Relaxed surfaces of Ba2ZnTeO6 (Fm-3m)

Miller indices refer to the conventional cell with roughly a = 8.1 Å. A slab's termination, or an adsorbate's site, needn't be the most stable one. Unless it was free, the lattice is the bulk crystal's, which may come from another functional.

A (111) slab (12 Ba, 36 O, 6 Te and 6 Zn atoms), relaxed in PBEsol with the first 22 atoms held:
60
Lattice="5.7354 0 0 0 9.934 0 0 0 29.8487" pbc="T T F"
Zn 0 3.311 12.583
Zn 2.868 8.278 12.583
O 0 1.59 13.8
Ba 2.868 1.656 13.754
O 1.491 4.172 13.8
O 4.245 4.172 13.8
Ba 0 6.623 13.754
O 2.868 6.557 13.8
O 1.377 9.139 13.8
O 4.358 9.139 13.8
Te 0 0 14.924
Te 2.868 4.967 14.924
O 1.377 0.795 16.049
O 4.358 0.795 16.049
O 2.868 3.377 16.049
O 1.491 5.762 16.049
O 4.245 5.762 16.049
O 0 8.344 16.049
Ba 0 3.311 16.095
Ba 2.868 8.278 16.095
Zn 2.868 1.656 17.266
Zn 0 6.623 17.266
Zn 0 0.043 8.631
O 1.535 1.013 8.873
O 4.201 1.013 8.873
O 0 8.181 8.999
Ba 0 3.496 9.077
Ba 2.868 8.054 9.084
O 2.868 3.327 9.234
O 1.386 5.856 9.23
O 4.35 5.856 9.23
Te 2.868 1.695 10.139
Te 0 6.625 10.245
O 2.868 0.012 11.132
O 1.459 2.355 11.358
O 4.277 2.355 11.358
Ba 2.868 4.947 11.359
O 0 5.052 11.44
O 1.361 7.512 11.364
O 4.375 7.512 11.364
Ba 0 0.018 11.572
Ba 0 9.916 18.277
O 0 4.882 18.409
O 1.361 2.422 18.484
O 4.375 2.422 18.484
Ba 2.868 4.987 18.49
O 1.459 7.579 18.491
O 4.277 7.579 18.491
O 2.868 9.922 18.717
Te 0 3.309 19.604
Te 2.868 8.239 19.71
O 1.386 4.077 20.619
O 4.35 4.077 20.619
O 2.868 6.607 20.615
O 0 1.753 20.849
Ba 2.868 1.88 20.765
Ba 0 6.438 20.771
O 1.535 8.921 20.976
O 4.201 8.921 20.976
Zn 0 9.891 21.217

A (111) slab (6 Ba, 18 O, 3 Te and 3 Zn atoms), relaxed in PBEsol with the first 10 atoms held:
30
Lattice="5.7354 0 0 -2.8677 4.967 0 0 0 28.678" pbc="T T F"
Zn 0 3.311 12.583
O 0 1.59 13.8
Ba 2.868 1.656 13.754
O -1.491 4.172 13.8
O 1.491 4.172 13.8
Te 0 0 14.924
O 1.377 0.795 16.049
O 4.358 0.795 16.049
O 2.868 3.377 16.049
Ba 0 3.311 16.095
Zn 0 0 8.315
O 1.515 0.875 8.929
O 4.22 0.875 8.929
O 2.868 3.217 8.929
Ba 0 3.311 9.11
Te 2.868 1.656 10.135
O 2.868 0.021 11.233
O 1.452 2.473 11.233
O 4.283 2.473 11.233
Ba 0 0 11.558
Zn 2.868 1.656 17.366
O -1.375 2.517 18.446
O 1.375 2.517 18.446
O 0 4.899 18.446
Ba 0 0 18.557
Te 0 3.311 19.645
O 0 1.717 20.673
O -1.381 4.109 20.673
O 1.381 4.109 20.673
Ba 2.868 1.656 20.836

A (110) slab (8 Ba, 24 O, 4 Te and 4 Zn atoms), relaxed in PBEsol:
40
Lattice="5.7354 0 0 0 8.111 0 0 0 27.1574" pbc="T T F"
O 1.414 0 8.031
O 4.321 0 8.031
Te 2.868 0 9.187
Ba 0 1.869 9.228
Ba 0 6.242 9.228
O 2.868 2.072 9.316
O 2.868 6.039 9.316
Zn 2.868 4.056 9.568
O 1.518 0 10.685
O 4.218 0 10.685
O 1.313 4.056 10.718
O 4.422 4.056 10.718
Zn 0 0 12.145
Ba 2.868 1.979 12.137
O 0 2.106 12.119
Te 0 4.056 12.132
O 0 6.005 12.119
Ba 2.868 6.132 12.137
O 1.388 4.056 13.487
O 4.347 4.056 13.487
O 1.479 0 13.67
O 4.256 0 13.67
Te 2.868 0 15.025
O 2.868 1.949 15.038
Ba 0 2.077 15.02
Zn 2.868 4.056 15.012
Ba 0 6.034 15.02
O 2.868 6.162 15.038
O 1.554 0 16.439
O 4.181 0 16.439
O 1.35 4.056 16.472
O 4.386 4.056 16.472
Zn 0 0 17.589
O 0 1.984 17.841
O 0 6.127 17.841
Ba 2.868 2.186 17.93
Ba 2.868 5.925 17.93
Te 0 4.056 17.971
O 1.453 4.056 19.126
O 4.282 4.056 19.126

A (100) slab (6 Ba, 18 O, 3 Te and 3 Zn atoms), relaxed in PBEsol:
30
Lattice="5.7354 0 0 0 5.7354 0 0 0 27.9666" pbc="T T F"
O 2.868 2.868 7.932
Ba 2.868 0 8.116
Te 2.868 2.868 9.81
O 1.512 1.403 9.89
O 4.223 1.403 9.89
O 1.512 4.333 9.89
O 4.223 4.333 9.89
Zn 0 0 10.084
O 2.868 2.868 11.774
Ba 0 2.868 11.857
Ba 2.868 0 11.957
O 0 0 12.06
Te 0 0 13.983
O 1.376 1.386 13.983
O 4.36 1.386 13.983
Zn 2.868 2.868 13.983
O 1.376 4.35 13.983
O 4.36 4.35 13.983
O 0 0 15.907
Ba 2.868 0 16.01
Ba 0 2.868 16.11
O 2.868 2.868 16.193
Zn 0 0 17.883
O 1.512 1.403 18.077
O 4.223 1.403 18.077
O 1.512 4.333 18.077
O 4.223 4.333 18.077
Te 2.868 2.868 18.156
Ba 2.868 0 19.85
O 2.868 2.868 20.034

A (311) slab (20 Ba, 60 O, 10 Te and 10 Zn atoms), relaxed in PBEsol:
100
Lattice="5.7354 0 0 0 19.0221 0 0 0 28.0279" pbc="T T F"
Te 0 2.529 7.526
O 0 0.767 8.13
O 0.763 12.461 8.356
O 4.973 12.461 8.356
Ba 0 17.253 8.487
O 2.868 17.449 8.54
O 1.458 3.069 8.572
O 4.277 3.069 8.572
O 0 7.889 8.678
Ba 2.868 7.963 8.732
Zn 2.868 4.404 9.301
Zn 0 14.014 9.304
O 1.451 15.3 9.627
O 4.284 15.3 9.627
Ba 2.868 0.877 9.685
O 1.442 5.728 9.733
O 4.294 5.728 9.733
O 2.868 10.232 9.699
Ba 0 10.4 9.699
Te 2.868 16.505 10.206
Te 0 6.912 10.314
Ba 2.868 12.733 10.347
O 1.438 17.803 10.787
O 4.297 17.803 10.787
Ba 0 3.545 11.023
O 2.868 3.454 11.061
O 1.375 8.089 11.052
O 4.361 8.089 11.052
O 0 13.072 11.08
Zn 2.868 9.598 11.519
Zn 0 18.92 11.734
O 1.475 1.35 12.039
O 4.261 1.35 12.039
O 2.868 15.726 11.967
O 0 5.959 12.075
Ba 2.868 6.089 12.217
O 1.367 10.956 12.163
O 4.369 10.956 12.163
Ba 0 15.572 12.179
Te 2.868 2.543 12.773
Te 0 12.183 12.775
Ba 0 8.685 13.342
O 1.487 3.763 13.411
O 4.248 3.763 13.411
O 1.371 13.391 13.459
O 4.364 13.391 13.459
O 0 18.125 13.516
Ba 2.868 18.075 13.451
O 2.868 8.766 13.561
Zn 0 5.188 14.014
Zn 2.868 14.699 14.014
O 2.868 1.61 14.466
O 0 11.273 14.512
O 1.487 6.612 14.616
O 4.248 6.612 14.616
Ba 2.868 11.323 14.577
O 1.371 16.007 14.569
O 4.364 16.007 14.569
Ba 0 1.69 14.686
Te 2.868 7.833 15.255
Te 0 17.215 15.253
Ba 2.868 4.287 15.81
Ba 0 13.825 15.849
O 1.367 18.442 15.865
O 4.369 18.442 15.865
O 0 4.417 15.953
O 1.475 9.025 15.989
O 4.261 9.025 15.989
O 2.868 13.671 16.061
Zn 0 10.478 16.294
Zn 2.868 0.778 16.509
O 0 16.326 16.948
O 1.375 2.287 16.976
O 4.361 2.287 16.976
Ba 0 6.83 17.004
O 2.868 6.922 16.966
O 1.438 11.595 17.241
O 4.297 11.595 17.241
Te 0 3.463 17.714
Ba 2.868 16.665 17.681
Te 2.868 12.893 17.822
O 2.868 0.144 18.329
O 1.442 4.648 18.294
O 4.294 4.648 18.294
Ba 2.868 9.498 18.343
Ba 0 18.998 18.329
O 1.451 14.098 18.401
O 4.284 14.098 18.401
Zn 2.868 5.972 18.727
Zn 0 15.383 18.724
Ba 2.868 2.413 19.296
O 0 2.487 19.35
O 1.458 7.307 19.456
O 4.277 7.307 19.456
O 2.868 11.949 19.488
Ba 0 12.145 19.541
O 0.763 16.937 19.672
O 4.973 16.937 19.672
O 0 9.608 19.898
Te 0 7.847 20.502
